Relaxed structures from a DFT study of In on Ga's site in GaN (P63mc)

They can include metastable forms and reference structures, such as a clean host or a free molecule. Learned potentials proposed many of the starting structures, and made any amorphous part.

A periodic cell (Ga77InN78), relaxed in HSE06:
156
Lattice="11.1469 -2.7582 5.178 -1.5924 -8.2745 10.356 6.3697 -5.5163 -10.356" pbc="T T T"
N 7.962 -6.436 -8.404
Ga 6.367 -7.351 -7.77
N 6.366 -7.35 -5.817
N 9.544 -7.358 -5.816
N 12.705 -7.36 -5.819
N 4.766 -4.604 -5.788
Ga 6.375 -9.189 -5.188
Ga 4.773 -6.442 -5.17
Ga 7.959 -6.441 -5.17
Ga 11.129 -6.436 -5.179
N 6.381 -9.186 -3.24
N 9.556 -9.194 -3.226
N 12.738 -9.194 -3.228
N 15.919 -9.194 -3.227
N 4.776 -6.441 -3.22
N 7.964 -6.436 -3.221
N 11.143 -6.436 -3.226
N 3.183 -3.681 -3.221
N 6.369 -3.679 -3.225
Ga 4.778 -10.082 -2.619
Ga 7.963 -10.113 -2.593
Ga 11.147 -10.114 -2.591
Ga 14.328 -10.115 -2.592
Ga 6.373 -7.352 -2.587
Ga 9.554 -7.356 -2.587
Ga 12.734 -7.356 -2.59
Ga 15.905 -7.365 -2.555
Ga 4.778 -4.599 -2.59
Ga 7.963 -4.595 -2.592
N 6.499 -12.945 -0.688
N 4.778 -9.965 -0.687
N 7.962 -10.115 -0.637
N 11.149 -10.112 -0.638
N 14.33 -10.111 -0.64
N 9.557 -7.355 -0.635
N 12.738 -7.354 -0.637
N 3.17 -7.326 -0.638
N 6.384 -7.329 -0.637
N 4.783 -4.599 -0.638
N 7.967 -4.591 -0.64
N 11.149 -4.6 -0.642
N 3.203 -1.863 -0.638
In 4.777 -11.953 -0.009
Ga 8.004 -11.959 -0.002
Ga 11.163 -11.95 0.001
Ga 14.332 -11.949 -0.009
Ga 6.386 -9.158 -0.002
Ga 9.556 -9.194 -0.001
Ga 12.739 -9.192 -0.002
Ga 4.779 -6.433 -0.003
Ga 7.971 -6.424 -0.001
Ga 11.147 -6.437 0
Ga 14.326 -6.436 0.008
Ga 3.192 -3.69 -0.002
Ga 6.373 -3.678 -0.003
Ga 1.617 -0.951 -0.003
N 9.549 -14.71 1.949
N 14.321 -11.943 1.939
N 9.552 -3.691 1.938
N 7.962 -11.954 1.953
N 11.147 -11.951 1.954
N 3.185 -9.193 1.952
N 6.368 -9.195 1.953
N 9.552 -9.196 1.952
N 12.735 -9.191 1.951
N 1.589 -6.435 1.954
N 4.777 -6.438 1.951
N 7.961 -6.439 1.951
N 11.144 -6.437 1.953
N 3.185 -3.681 1.951
N 6.368 -3.679 1.951
N 4.776 -11.953 2.1
Ga 6.386 -12.881 2.624
Ga 9.557 -12.872 2.589
Ga 12.739 -12.871 2.586
Ga 4.776 -10.095 2.624
Ga 7.96 -10.115 2.589
Ga 11.145 -10.112 2.588
Ga 14.326 -10.108 2.589
Ga 3.183 -7.353 2.587
Ga 6.369 -7.355 2.589
Ga 9.553 -7.357 2.588
Ga 12.736 -7.354 2.59
Ga 1.591 -4.595 2.584
Ga 4.777 -4.599 2.587
Ga 7.958 -4.602 2.586
Ga 11.146 -4.597 2.584
Ga 3.183 -1.842 2.587
Ga 6.362 -1.84 2.584
N 14.202 -15.703 4.49
N 9.554 -12.871 4.543
N 12.74 -12.872 4.542
N 1.596 -10.117 4.539
N 7.96 -10.114 4.543
N 11.144 -10.113 4.542
N 3.185 -7.357 4.538
N 6.365 -7.364 4.541
N 9.553 -7.358 4.541
N 12.734 -7.348 4.543
N 1.593 -4.595 4.534
N 4.771 -4.602 4.539
N 7.941 -4.623 4.538
N 11.144 -4.593 4.54
N 6.379 -12.876 4.569
N 4.775 -10.104 4.569
Ga 12.696 -14.718 5.174
Ga 4.775 -11.954 5.177
Ga 11.146 -11.951 5.177
Ga 7.967 -11.95 5.188
Ga 14.317 -11.914 5.175
Ga 3.18 -9.191 5.186
Ga 6.371 -9.195 5.188
Ga 9.552 -9.195 5.178
Ga 12.728 -9.182 5.179
Ga 1.597 -6.432 5.168
Ga 4.776 -6.439 5.175
Ga 7.954 -6.45 5.178
Ga 11.142 -6.433 5.176
Ga 3.183 -3.68 5.176
Ga 6.361 -3.682 5.173
Ga 9.526 -3.709 5.174
N 12.736 -14.713 7.129
N 11.148 -11.952 7.13
N 7.966 -11.949 7.138
N 3.182 -9.193 7.136
N 6.372 -9.195 7.138
N 9.555 -9.194 7.131
N 1.606 -6.431 7.116
N 4.781 -6.436 7.127
N 7.963 -6.438 7.131
N 11.145 -6.433 7.13
Ga 0.027 -7.37 7.737
Ga 9.556 -12.873 7.765
Ga 12.741 -12.873 7.764
Ga 1.594 -10.119 7.768
Ga 4.777 -10.115 7.764
Ga 7.966 -10.111 7.773
Ga 11.146 -10.113 7.768
Ga 3.192 -7.354 7.766
Ga 6.371 -7.355 7.765
Ga 9.555 -7.356 7.767
N 4.781 -10.116 9.716
N 7.968 -10.11 9.726
N 11.147 -10.114 9.723
N 3.218 -7.358 9.717
N 6.378 -7.354 9.714
N 9.558 -7.355 9.722
Ga 7.966 -11.954 10.346
Ga 11.149 -11.958 10.346
Ga 6.367 -9.192 10.346
Ga 3.191 -9.197 10.352
Ga 9.558 -9.192 10.364
N 11.148 -11.966 12.294
N 6.355 -9.189 12.294
N 9.555 -9.194 12.331
Ga 7.935 -10.128 12.914

A periodic cell (Ga77InN78), relaxed in DD-r2SCAN (18.4% exact exchange):
156
Lattice="11.0986 -2.7462 5.1569 -1.5855 -8.2385 10.3138 6.342 -5.4924 -10.3138" pbc="T T T"
N 7.927 -6.407 -8.37
Ga 6.339 -7.318 -7.738
N 6.338 -7.318 -5.794
N 9.502 -7.326 -5.793
N 12.649 -7.328 -5.796
N 4.745 -4.583 -5.764
Ga 6.348 -9.149 -5.167
Ga 11.08 -6.408 -5.158
Ga 4.752 -6.413 -5.148
Ga 7.923 -6.412 -5.149
N 9.514 -9.153 -3.213
N 12.682 -9.154 -3.216
N 15.85 -9.153 -3.215
N 6.354 -9.145 -3.227
N 4.755 -6.412 -3.207
N 7.929 -6.407 -3.208
N 11.094 -6.408 -3.214
N 3.168 -3.665 -3.208
N 6.341 -3.663 -3.212
Ga 7.928 -10.069 -2.582
Ga 11.098 -10.07 -2.581
Ga 14.265 -10.071 -2.581
Ga 4.757 -10.037 -2.608
Ga 6.345 -7.319 -2.576
Ga 9.512 -7.324 -2.577
Ga 12.678 -7.323 -2.579
Ga 4.757 -4.579 -2.579
Ga 7.928 -4.575 -2.581
Ga 15.836 -7.333 -2.543
N 6.473 -12.89 -0.686
N 4.757 -9.917 -0.686
N 7.927 -10.07 -0.634
N 11.1 -10.068 -0.635
N 14.267 -10.067 -0.637
N 3.156 -7.292 -0.635
N 6.356 -7.296 -0.635
N 9.515 -7.323 -0.633
N 12.682 -7.322 -0.635
N 4.763 -4.579 -0.635
N 7.932 -4.57 -0.638
N 11.101 -4.58 -0.639
N 3.189 -1.855 -0.635
In 4.755 -11.9 -0.01
Ga 7.97 -11.907 -0.002
Ga 11.115 -11.898 0.001
Ga 14.269 -11.896 -0.009
Ga 9.515 -9.153 -0.001
Ga 12.683 -9.151 -0.001
Ga 6.358 -9.116 -0.001
Ga 4.758 -6.404 -0.003
Ga 7.937 -6.395 -0.001
Ga 11.099 -6.408 0
Ga 14.263 -6.407 0.009
Ga 3.178 -3.674 -0.001
Ga 6.345 -3.661 -0.003
Ga 1.61 -0.947 -0.003
N 9.507 -14.645 1.941
N 7.927 -11.902 1.945
N 11.099 -11.898 1.946
N 14.258 -11.891 1.931
N 3.171 -9.153 1.944
N 6.339 -9.155 1.945
N 9.51 -9.155 1.944
N 12.679 -9.15 1.943
N 1.581 -6.406 1.946
N 4.756 -6.409 1.943
N 7.926 -6.411 1.943
N 11.096 -6.409 1.944
N 3.171 -3.664 1.943
N 6.34 -3.663 1.942
N 9.51 -3.675 1.93
N 4.754 -11.901 2.094
Ga 6.358 -12.825 2.614
Ga 9.515 -12.816 2.579
Ga 12.684 -12.815 2.575
Ga 4.755 -10.05 2.615
Ga 7.925 -10.07 2.579
Ga 11.096 -10.068 2.578
Ga 14.263 -10.064 2.579
Ga 3.169 -7.32 2.576
Ga 6.341 -7.323 2.579
Ga 9.511 -7.324 2.577
Ga 12.68 -7.321 2.58
Ga 1.584 -4.574 2.574
Ga 4.755 -4.579 2.577
Ga 7.923 -4.582 2.576
Ga 11.097 -4.577 2.574
Ga 3.169 -1.834 2.577
Ga 6.334 -1.831 2.574
N 14.137 -15.635 4.47
N 9.512 -12.814 4.524
N 12.685 -12.816 4.523
N 1.589 -10.072 4.52
N 7.925 -10.07 4.525
N 11.095 -10.068 4.523
N 3.17 -7.324 4.519
N 6.337 -7.331 4.523
N 9.511 -7.325 4.523
N 12.678 -7.315 4.524
N 1.586 -4.575 4.516
N 4.75 -4.581 4.52
N 7.905 -4.603 4.519
N 11.096 -4.572 4.522
N 6.351 -12.82 4.551
N 4.754 -10.06 4.551
Ga 1.59 -6.404 5.147
Ga 12.639 -14.653 5.153
Ga 4.754 -11.902 5.156
Ga 7.932 -11.897 5.167
Ga 11.097 -11.899 5.156
Ga 14.254 -11.861 5.154
Ga 3.165 -9.15 5.165
Ga 6.343 -9.155 5.168
Ga 9.51 -9.155 5.157
Ga 12.672 -9.141 5.158
Ga 4.755 -6.41 5.154
Ga 7.919 -6.422 5.157
Ga 11.093 -6.404 5.156
Ga 3.169 -3.663 5.155
Ga 6.332 -3.666 5.152
Ga 9.483 -3.693 5.153
N 12.68 -14.649 7.1
N 7.931 -11.896 7.109
N 11.1 -11.9 7.101
N 3.168 -9.153 7.107
N 6.344 -9.155 7.109
N 9.513 -9.153 7.102
N 1.599 -6.402 7.086
N 4.76 -6.407 7.097
N 7.928 -6.41 7.101
N 11.096 -6.404 7.101
Ga 9.514 -12.817 7.733
Ga 12.686 -12.817 7.733
Ga 1.586 -10.074 7.737
Ga 4.755 -10.071 7.733
Ga 7.931 -10.067 7.742
Ga 11.097 -10.069 7.737
Ga 0.027 -7.338 7.705
Ga 3.178 -7.321 7.735
Ga 6.343 -7.322 7.734
Ga 9.514 -7.323 7.736
N 4.76 -10.072 9.676
N 7.933 -10.065 9.686
N 11.098 -10.069 9.683
N 3.205 -7.326 9.677
N 6.35 -7.321 9.674
N 9.516 -7.322 9.683
Ga 7.931 -11.902 10.304
Ga 11.1 -11.906 10.304
Ga 3.177 -9.157 10.31
Ga 6.339 -9.151 10.304
Ga 9.516 -9.152 10.323
N 11.1 -11.914 12.244
N 6.327 -9.148 12.243
N 9.513 -9.153 12.281
Ga 7.9 -10.084 12.861

A periodic cell (Ga77InN78), relaxed in r2SCAN:
156
Lattice="11.1433 -2.7573 5.1844 -1.5919 -8.2718 10.3687 6.3676 -5.5145 -10.3687" pbc="T T T"
N 7.958 -6.433 -8.416
Ga 6.364 -7.348 -7.778
N 9.54 -7.356 -5.824
N 12.7 -7.357 -5.827
N 6.364 -7.347 -5.826
N 4.764 -4.602 -5.796
Ga 6.373 -9.186 -5.194
Ga 4.771 -6.439 -5.175
Ga 7.955 -6.438 -5.175
Ga 11.124 -6.434 -5.184
N 6.379 -9.182 -3.246
N 9.552 -9.19 -3.231
N 12.733 -9.191 -3.234
N 15.914 -9.19 -3.233
N 4.774 -6.438 -3.225
N 7.961 -6.433 -3.226
N 11.139 -6.433 -3.232
N 3.181 -3.68 -3.226
N 6.366 -3.678 -3.23
Ga 4.776 -10.078 -2.622
Ga 7.96 -10.109 -2.595
Ga 11.143 -10.11 -2.593
Ga 14.323 -10.111 -2.594
Ga 9.551 -7.353 -2.589
Ga 12.73 -7.353 -2.592
Ga 15.899 -7.363 -2.556
Ga 6.371 -7.349 -2.589
Ga 4.776 -4.597 -2.592
Ga 7.96 -4.593 -2.594
N 6.502 -12.943 -0.692
N 4.776 -9.955 -0.691
N 7.959 -10.111 -0.639
N 11.145 -10.108 -0.64
N 14.325 -10.108 -0.642
N 9.553 -7.352 -0.637
N 12.733 -7.351 -0.639
N 3.168 -7.322 -0.639
N 6.382 -7.325 -0.639
N 4.782 -4.598 -0.64
N 7.964 -4.588 -0.642
N 11.146 -4.598 -0.644
N 3.202 -1.862 -0.64
Ga 8.002 -11.955 -0.001
In 4.774 -11.948 -0.008
Ga 11.16 -11.946 0.002
Ga 14.327 -11.945 -0.008
Ga 6.384 -9.153 0
Ga 9.553 -9.19 0
Ga 12.734 -9.188 0
Ga 4.777 -6.43 -0.002
Ga 7.969 -6.421 0.001
Ga 11.143 -6.434 0.001
Ga 14.32 -6.433 0.009
Ga 3.19 -3.689 0
Ga 6.37 -3.676 -0.002
Ga 1.617 -0.951 -0.002
N 14.316 -11.939 1.94
N 9.548 -3.69 1.939
N 9.545 -14.704 1.951
N 7.959 -11.95 1.955
N 11.143 -11.946 1.955
N 3.184 -9.19 1.953
N 6.365 -9.192 1.955
N 9.548 -9.192 1.953
N 12.73 -9.187 1.952
N 1.587 -6.432 1.955
N 4.775 -6.435 1.952
N 7.959 -6.437 1.953
N 11.14 -6.435 1.954
N 3.183 -3.679 1.952
N 6.366 -3.677 1.952
N 4.774 -11.949 2.107
Ga 6.384 -12.877 2.629
Ga 9.554 -12.867 2.594
Ga 12.735 -12.867 2.59
Ga 4.774 -10.091 2.629
Ga 7.957 -10.111 2.594
Ga 11.141 -10.108 2.593
Ga 14.32 -10.104 2.593
Ga 6.367 -7.353 2.593
Ga 9.549 -7.354 2.592
Ga 12.731 -7.351 2.595
Ga 3.181 -7.35 2.591
Ga 1.59 -4.592 2.589
Ga 4.775 -4.597 2.591
Ga 7.955 -4.6 2.59
Ga 11.142 -4.595 2.589
Ga 3.182 -1.841 2.592
Ga 6.359 -1.838 2.589
N 14.191 -15.7 4.492
N 9.551 -12.866 4.547
N 12.736 -12.868 4.546
N 1.595 -10.113 4.543
N 7.957 -10.11 4.548
N 11.14 -10.109 4.546
N 3.183 -7.354 4.542
N 6.362 -7.361 4.546
N 9.549 -7.355 4.546
N 12.729 -7.344 4.547
N 1.592 -4.593 4.539
N 4.769 -4.6 4.544
N 7.937 -4.621 4.542
N 11.14 -4.59 4.545
N 6.377 -12.872 4.574
N 4.773 -10.1 4.574
Ga 12.69 -14.712 5.181
Ga 4.773 -11.95 5.184
Ga 7.964 -11.945 5.195
Ga 11.142 -11.947 5.184
Ga 14.311 -11.909 5.182
Ga 3.178 -9.187 5.193
Ga 6.368 -9.192 5.196
Ga 9.549 -9.192 5.185
Ga 12.723 -9.178 5.187
Ga 1.596 -6.43 5.175
Ga 4.774 -6.436 5.182
Ga 7.951 -6.448 5.185
Ga 11.138 -6.43 5.184
Ga 3.182 -3.678 5.184
Ga 6.358 -3.681 5.181
Ga 9.521 -3.708 5.181
N 12.731 -14.708 7.137
N 7.963 -11.944 7.145
N 11.145 -11.948 7.138
N 3.18 -9.189 7.144
N 6.37 -9.191 7.146
N 9.552 -9.19 7.139
N 1.605 -6.428 7.123
N 4.779 -6.433 7.134
N 7.96 -6.436 7.138
N 11.141 -6.43 7.137
Ga 0.027 -7.368 7.747
Ga 9.553 -12.868 7.775
Ga 12.737 -12.869 7.775
Ga 1.593 -10.115 7.779
Ga 4.775 -10.111 7.775
Ga 7.963 -10.107 7.784
Ga 11.142 -10.109 7.779
Ga 3.191 -7.351 7.777
Ga 6.368 -7.352 7.776
Ga 9.552 -7.353 7.778
N 4.779 -10.112 9.727
N 7.965 -10.106 9.737
N 11.143 -10.11 9.734
N 3.218 -7.355 9.728
N 6.376 -7.351 9.725
N 9.555 -7.352 9.733
Ga 11.145 -11.954 10.36
Ga 7.964 -11.95 10.36
Ga 3.19 -9.194 10.366
Ga 6.365 -9.188 10.36
Ga 9.554 -9.189 10.379
N 11.144 -11.962 12.308
N 6.352 -9.185 12.308
N 9.551 -9.19 12.345
Ga 7.932 -10.124 12.93
